Relaxed structures: I4/mcm Cr5B3(112) on Fm-3m TaN(100)

2 cells of Cr5B3(112) on 10 of TaN(100), with [11-1] along [011]; the film is strained by +1.5% and −0.4% in the plane and −0.1% along its normal. The learned potential PET-MAD placed the film on the substrate, for up to three pairs of terminations. DFT then relaxed up to 6 Å on each side of the interface, with the rest of the substrate held and the rest of the film rigid, and the same atoms of each slab alone.

The interface (48 B, 80 Cr, 60 N and 60 Ta atoms), relaxed in r2SCAN+rVV10:
248
Lattice="6.2063 0 0 0 15.5158 0 0 0 38.4" pbc="T T F"
N 2.826 3.003 7.047
N 5.929 3.003 7.047
N 2.826 6.106 7.047
N 5.929 6.106 7.047
N 2.826 9.209 7.047
N 5.929 9.209 7.047
N 2.826 12.312 7.047
N 5.929 12.312 7.047
N 2.826 15.415 7.047
N 5.929 15.415 7.047
Ta 1.272 1.448 7.408
Ta 4.376 1.448 7.408
Ta 1.272 4.551 7.408
Ta 4.376 4.551 7.408
Ta 1.272 7.654 7.408
Ta 4.376 7.654 7.408
Ta 1.272 10.757 7.408
Ta 4.376 10.757 7.408
Ta 1.272 13.86 7.408
Ta 4.376 13.86 7.408
Ta 2.865 3.025 9.334
Ta 5.969 3.025 9.334
Ta 2.865 6.128 9.334
Ta 5.969 6.128 9.334
Ta 2.865 9.231 9.334
Ta 5.969 9.231 9.334
Ta 2.865 12.334 9.334
Ta 5.969 12.334 9.334
Ta 2.865 15.437 9.334
Ta 5.969 15.437 9.334
N 1.314 1.476 9.585
N 4.418 1.476 9.585
N 1.314 4.58 9.585
N 4.418 4.58 9.585
N 1.314 7.683 9.585
N 4.418 7.683 9.585
N 1.314 10.786 9.585
N 4.418 10.786 9.585
N 1.314 13.889 9.585
N 4.418 13.889 9.585
N 2.802 3.011 11.588
N 5.905 3.011 11.588
N 2.802 6.114 11.588
N 5.905 6.114 11.588
N 2.802 9.217 11.588
N 5.905 9.217 11.588
N 2.802 12.32 11.588
N 5.905 12.32 11.588
N 2.802 15.423 11.588
N 5.905 15.423 11.588
Ta 1.259 1.462 11.8
Ta 4.362 1.462 11.8
Ta 1.259 4.565 11.8
Ta 4.362 4.565 11.8
Ta 1.259 7.668 11.8
Ta 4.362 7.668 11.8
Ta 1.259 10.771 11.8
Ta 4.362 10.771 11.8
Ta 1.259 13.874 11.8
Ta 4.362 13.874 11.8
Ta 3.033 0.05 13.798
Ta 2.999 3.005 13.805
Ta 6.042 3.095 13.82
Ta 6.131 6.031 13.836
Ta 2.741 6.099 13.805
Ta 2.966 9.201 13.838
Ta 5.751 9.201 13.804
Ta 2.665 12.345 13.831
Ta 6.123 12.414 13.784
N 4.434 7.452 13.907
N 1.25 10.61 13.927
N 4.405 10.975 13.893
N 4.383 13.794 13.899
Ta 5.93 15.468 13.871
N 1.355 1.49 14.018
N 1.283 7.764 14.023
N 1.403 14.107 14.008
N 1.422 4.453 14.139
N 4.45 4.618 14.091
N 4.549 1.592 14.173
N 5.859 12.354 15.912
N 2.945 6.142 16.023
Ta 4.286 7.824 15.992
N 6.005 9.172 15.958
Ta 1.347 10.84 16.013
Ta 4.359 10.773 16.029
N 2.95 12.375 16.005
Ta 4.461 14.063 16.018
N 2.837 15.406 16.046
N 2.958 3.042 16.112
N 6.055 3.053 16.113
N 5.952 6.126 16.115
N 2.789 9.288 16.081
Ta 1.322 13.695 16.213
N 6.131 15.466 16.153
Ta 1.467 1.533 16.301
Ta 1.35 7.662 16.283
Ta 4.494 1.415 16.436
Ta 4.46 4.538 16.387
Ta 1.405 4.655 16.417
N 4.423 7.826 18.073
Ta 5.923 9.399 18.117
Ta 5.974 12.221 18.09
N 4.415 13.726 18.088
N 4.307 10.844 18.172
N 1.359 1.395 18.278
Ta 2.975 6.229 18.291
Ta 3.106 15.462 18.321
N 1.262 4.487 18.429
Ta 6.113 6.455 18.403
N 1.579 8.101 18.414
N 1.534 13.706 18.359
Ta 6.075 15.195 18.438
N 4.505 4.808 18.525
N 4.401 1.62 18.618
Ta 3.138 9.372 19.105
Ta 3.092 12.33 19.093
Ta 2.662 2.953 19.265
N 1.261 10.871 19.289
Ta 5.589 3.142 19.418
Cr 1.123 1.156 20.15
Cr 1.168 5.078 20.21
Cr 0.886 8.893 20.195
Cr 0.877 12.849 20.18
Cr 4.72 0.679 20.587
Cr 4.721 5.548 20.593
Cr 2.267 7.002 20.661
Cr 4.757 8.325 20.719
Cr 4.739 13.441 20.68
Cr 2.286 14.735 20.662
B 0.15 6.903 20.796
B 0.163 14.839 20.795
Cr 1.54 10.872 21.344
B 5.899 2.204 21.498
B 5.891 4.029 21.507
B 2.779 8.979 21.524
B 5.797 9.993 21.478
B 5.793 11.768 21.474
B 2.776 12.766 21.519
B 2.79 1.234 21.599
Cr 1.604 3.119 21.588
Cr 3.939 3.11 21.738
B 2.801 5.019 21.653
Cr 3.887 10.879 21.744
B 5.292 6.941 22.239
B 5.289 14.801 22.226
Cr 0.757 13.443 22.449
Cr 0.764 0.583 22.486
Cr 0.765 5.65 22.5
Cr 0.758 8.304 22.458
Cr 3.178 6.988 22.67
Cr 3.172 14.769 22.662
Cr 4.68 1.196 23.039
Cr 4.681 5.037 23.042
Cr 4.695 8.922 23.034
Cr 4.695 12.828 23.032
Cr 6.187 10.877 23.442
Cr 6.181 3.115 23.48
Cr 2.398 1.78 23.731
Cr 2.395 4.454 23.743
Cr 2.39 9.54 23.689
Cr 2.387 12.211 23.686
B 4.074 10.875 23.848
B 4.08 3.117 23.873
Cr 5.458 6.992 24.417
Cr 5.46 14.755 24.409
B 3.54 0.154 24.58
B 0.424 1.182 24.589
B 0.423 5.049 24.596
B 3.541 6.082 24.582
B 3.535 7.917 24.577
B 0.424 8.945 24.572
B 0.423 12.806 24.571
B 3.535 13.834 24.574
Cr 1.598 7 24.723
Cr 1.598 14.749 24.72
B 2.977 3.117 25.283
B 2.977 10.875 25.283
Cr 4.658 1.786 25.451
Cr 4.659 4.447 25.452
Cr 4.658 9.544 25.451
Cr 4.659 12.205 25.452
Cr 0.859 3.117 25.669
Cr 0.859 10.875 25.669
Cr 2.361 1.176 26.08
Cr 2.362 5.058 26.078
Cr 2.361 8.934 26.08
Cr 2.362 12.816 26.078
Cr 3.864 6.996 26.489
Cr 3.864 14.754 26.489
Cr 0.063 0.57 26.705
Cr 0.065 5.663 26.707
Cr 0.063 8.328 26.705
Cr 0.065 13.421 26.707
B 1.747 6.996 26.86
B 1.747 14.754 26.86
Cr 3.144 3.118 27.438
Cr 3.144 10.876 27.438
B 4.314 1.181 27.619
B 1.196 2.198 27.576
B 1.196 4.035 27.576
B 4.315 5.053 27.62
B 4.314 8.939 27.619
B 1.196 9.956 27.576
B 1.196 11.793 27.576
B 4.315 12.811 27.62
Cr 5.463 3.117 27.726
Cr 5.463 10.875 27.726
B 0.655 6.996 28.274
B 0.655 14.754 28.274
Cr 2.344 0.563 28.425
Cr 2.343 5.67 28.425
Cr 2.344 8.321 28.425
Cr 2.343 13.428 28.425
Cr 4.757 6.997 28.675
Cr 4.757 14.755 28.675
Cr 0.049 1.171 29.117
Cr 0.05 5.064 29.121
Cr 0.049 8.928 29.117
Cr 0.05 12.822 29.121
Cr 1.612 3.117 29.484
Cr 1.612 10.875 29.484
B 5.617 3.116 29.834
B 5.617 10.874 29.834
Cr 3.954 1.72 29.863
Cr 3.953 4.515 29.861
Cr 3.954 9.478 29.863
Cr 3.953 12.273 29.861
Cr 0.831 6.996 30.363
Cr 3.164 6.997 30.445
Cr 0.831 14.754 30.363
Cr 3.164 14.755 30.445
B 1.93 1.132 30.515
B 1.931 5.102 30.516
B 1.93 8.889 30.515
B 1.931 12.86 30.516
B 5.121 0.106 30.676
B 5.118 6.128 30.675
B 5.121 7.864 30.676
B 5.118 13.886 30.675
Cr 0.095 1.807 31.289
B 4.664 3.118 31.288
Cr 0.095 4.426 31.288
Cr 0.095 9.565 31.289
B 4.664 10.876 31.288
Cr 0.095 12.184 31.288
Cr 2.465 3.117 31.372
Cr 2.465 10.875 31.372

The strained slab of I4/mcm Cr5B3(112) alone (48 B and 80 Cr atoms), relaxed in r2SCAN+rVV10:
128
Lattice="6.2063 0 0 0 15.5158 0 0 0 25.6" pbc="T T F"
Cr 0.972 1.217 7.195
Cr 0.972 5.059 7.195
Cr 0.972 8.975 7.195
Cr 0.972 12.817 7.195
B 0.047 7.017 7.616
B 0.047 14.775 7.616
Cr 2.219 7.017 7.701
Cr 2.219 14.775 7.701
Cr 4.607 0.612 7.823
Cr 4.607 5.664 7.824
Cr 4.607 8.37 7.823
Cr 4.607 13.422 7.824
B 5.731 2.269 8.316
B 5.731 4.007 8.316
B 5.731 10.027 8.316
B 5.731 11.765 8.316
B 2.684 1.277 8.531
Cr 1.47 3.138 8.524
B 2.684 4.999 8.531
B 2.684 9.035 8.531
Cr 1.47 10.896 8.524
B 2.684 12.757 8.531
Cr 3.838 3.138 8.733
Cr 3.838 10.896 8.733
B 5.25 7.017 9.232
B 5.25 14.775 9.232
Cr 0.712 0.608 9.368
Cr 0.712 5.668 9.367
Cr 0.712 8.366 9.368
Cr 0.712 13.426 9.367
Cr 3.061 7.017 9.668
Cr 3.061 14.775 9.668
Cr 4.625 1.195 9.998
Cr 4.625 5.081 9.998
Cr 4.625 8.953 9.998
Cr 4.625 12.839 9.998
Cr 6.115 3.138 10.393
Cr 6.115 10.896 10.393
Cr 2.313 1.802 10.697
Cr 2.313 4.474 10.697
Cr 2.313 9.56 10.697
Cr 2.313 12.232 10.697
B 4.005 3.138 10.833
B 4.005 10.896 10.833
Cr 5.396 7.017 11.393
Cr 5.396 14.775 11.393
B 0.346 1.211 11.53
B 0.346 5.065 11.531
B 0.346 8.969 11.53
B 0.346 12.823 11.531
B 3.465 0.179 11.553
B 3.465 6.097 11.553
B 3.465 7.937 11.553
B 3.465 13.855 11.553
Cr 1.517 7.017 11.698
Cr 1.517 14.775 11.698
B 2.901 3.138 12.256
B 2.901 10.896 12.256
Cr 4.582 1.807 12.424
Cr 4.583 4.468 12.424
Cr 4.582 9.565 12.424
Cr 4.583 12.226 12.424
Cr 0.783 3.138 12.641
Cr 0.783 10.896 12.641
Cr 2.285 1.197 13.052
Cr 2.286 5.079 13.05
Cr 2.285 8.955 13.052
Cr 2.286 12.837 13.05
Cr 3.788 7.017 13.461
Cr 3.788 14.775 13.461
Cr 6.193 0.591 13.678
Cr 6.195 5.684 13.679
Cr 6.193 8.349 13.678
Cr 6.195 13.442 13.679
B 1.671 7.017 13.832
B 1.671 14.775 13.832
Cr 3.067 3.139 14.411
Cr 3.067 10.897 14.411
B 1.12 2.219 14.548
B 1.119 4.056 14.548
B 1.12 9.977 14.548
B 1.119 11.814 14.548
B 4.238 1.202 14.592
B 4.239 5.074 14.593
B 4.238 8.96 14.592
B 4.239 12.832 14.593
Cr 5.387 3.138 14.698
Cr 5.387 10.896 14.698
B 0.578 7.017 15.246
B 0.578 14.775 15.246
Cr 2.267 0.584 15.397
Cr 2.267 5.691 15.397
Cr 2.267 8.342 15.397
Cr 2.267 13.449 15.397
Cr 4.681 7.018 15.647
Cr 4.681 14.776 15.647
Cr 6.179 1.192 16.089
Cr 6.18 5.085 16.093
Cr 6.179 8.95 16.089
Cr 6.18 12.843 16.093
Cr 1.535 3.138 16.457
Cr 1.535 10.896 16.457
Cr 3.877 1.741 16.835
B 5.54 3.137 16.806
Cr 3.877 4.536 16.834
Cr 3.877 9.499 16.835
B 5.54 10.895 16.806
Cr 3.877 12.294 16.834
Cr 0.755 7.017 17.336
Cr 0.755 14.775 17.336
Cr 3.088 7.018 17.418
Cr 3.088 14.776 17.418
B 1.854 1.153 17.487
B 1.855 5.123 17.489
B 1.854 8.911 17.487
B 1.855 12.881 17.489
B 5.044 0.127 17.649
B 5.042 6.149 17.648
B 5.044 7.885 17.649
B 5.042 13.907 17.648
Cr 0.019 1.828 18.261
Cr 2.389 3.138 18.344
B 4.587 3.139 18.26
Cr 0.018 4.447 18.26
Cr 0.019 9.586 18.261
Cr 2.389 10.896 18.344
B 4.587 10.897 18.26
Cr 0.018 12.205 18.26
